Relaxed surfaces of Ti2AlN (P63/mmc)

Miller indices refer to the conventional cell with roughly a = 3.0 Å, c = 13.6 Å. A slab's termination, or an adsorbate's site, needn't be the most stable one. Unless it was free, the lattice is the bulk crystal's, which may come from another functional.

A (10-10) slab (6 Al, 6 N and 12 Ti atoms), relaxed in r2SCAN:
24
Lattice="2.9763 0 0 0 13.622 0 0 0 23.292" pbc="T T F"
Al 1.488 3.405 7.542
Ti 0 1.174 8.356
Ti 0 5.637 8.356
N 1.488 6.866 8.983
N 1.488 13.567 8.983
Ti 0 7.911 9.93
Ti 0 12.522 9.93
Al 0 3.405 10.009
Ti 1.488 1.179 10.79
Ti 1.488 5.632 10.79
Al 1.488 10.216 10.779
N 0 0 11.646
N 0 6.811 11.646
Al 1.488 3.405 12.513
Ti 1.488 7.99 12.502
Ti 1.488 12.443 12.502
Al 0 10.216 13.283
Ti 0 1.1 13.362
Ti 0 5.711 13.362
N 1.488 0.055 14.309
N 1.488 6.756 14.309
Ti 0 7.985 14.936
Ti 0 12.448 14.936
Al 1.488 10.216 15.75

A (10-10) slab with Cl added as an adsorbate (12 Al, 1 Cl, 12 N and 24 Ti atoms), relaxed in r2SCAN with the first 32 atoms held:
49
Lattice="5.9527 0 0 0 13.622 0 0 0 23.292" pbc="T T F"
Al 1.488 3.405 6.292
Al 4.465 3.405 6.292
Ti 0 1.174 7.106
Ti 2.976 1.174 7.106
Ti 0 5.637 7.106
Ti 2.976 5.637 7.106
N 1.488 6.866 7.733
N 4.465 6.866 7.733
N 1.488 13.567 7.733
N 4.465 13.567 7.733
Ti 0 7.911 8.68
Ti 2.976 7.911 8.68
Ti 0 12.522 8.68
Ti 2.976 12.522 8.68
Al 0 3.405 8.759
Al 2.976 3.405 8.759
Ti 1.488 1.179 9.54
Ti 4.465 1.179 9.54
Ti 1.488 5.632 9.54
Ti 4.465 5.632 9.54
Al 1.488 10.216 9.529
Al 4.465 10.216 9.529
N 0 0 10.396
N 2.976 0 10.396
N 0 6.811 10.396
N 2.976 6.811 10.396
Al 1.488 3.405 11.263
Al 4.465 3.405 11.263
Ti 1.488 7.99 11.252
Ti 4.465 7.99 11.252
Ti 1.488 12.443 11.252
Ti 4.465 12.443 11.252
Al 0.004 10.203 12.012
Al 2.972 10.203 12.012
Ti 0 1.117 12.104
Ti 2.976 1.117 12.104
Ti 0.002 5.7 12.1
Ti 2.974 5.7 12.1
N 1.488 6.726 13.012
N 4.465 6.759 13.038
N 1.488 0.084 13.054
N 4.465 0.085 13.052
Ti 2.991 7.949 13.719
Ti 5.938 7.949 13.719
Ti 2.985 12.478 13.669
Ti 5.944 12.478 13.669
Al 4.465 10.239 14.435
Al 1.488 10.366 14.396
Cl 1.488 8.317 15.724

A (10-10) slab with Cl added as an adsorbate (12 Al, 1 Cl, 12 N and 24 Ti atoms), relaxed in r2SCAN with the first 32 atoms held:
49
Lattice="5.9527 0 0 0 13.622 0 0 0 23.292" pbc="T T F"
Al 1.488 3.405 6.292
Al 4.465 3.405 6.292
Ti 0 1.174 7.106
Ti 2.976 1.174 7.106
Ti 0 5.637 7.106
Ti 2.976 5.637 7.106
N 1.488 6.866 7.733
N 4.465 6.866 7.733
N 1.488 13.567 7.733
N 4.465 13.567 7.733
Ti 0 7.911 8.68
Ti 2.976 7.911 8.68
Ti 0 12.522 8.68
Ti 2.976 12.522 8.68
Al 0 3.405 8.759
Al 2.976 3.405 8.759
Ti 1.488 1.179 9.54
Ti 4.465 1.179 9.54
Ti 1.488 5.632 9.54
Ti 4.465 5.632 9.54
Al 1.488 10.216 9.529
Al 4.465 10.216 9.529
N 0 0 10.396
N 2.976 0 10.396
N 0 6.811 10.396
N 2.976 6.811 10.396
Al 1.488 3.405 11.263
Al 4.465 3.405 11.263
Ti 1.488 7.99 11.252
Ti 4.465 7.99 11.252
Ti 1.488 12.443 11.252
Ti 4.465 12.443 11.252
Al 0 10.187 12.033
Al 2.976 10.218 11.994
Ti 0 1.12 12.105
Ti 2.976 1.122 12.103
Ti 0 5.706 12.1
Ti 2.976 5.695 12.098
N 1.488 0.073 13.043
N 4.465 0.073 13.043
N 1.491 6.768 13.017
N 4.462 6.768 13.017
Ti 2.976 7.964 13.688
Ti 0 12.478 13.678
Ti 2.976 12.468 13.663
Ti 0 7.838 13.938
Al 1.501 10.245 14.412
Al 4.452 10.245 14.412
Cl 0 7.038 16.049
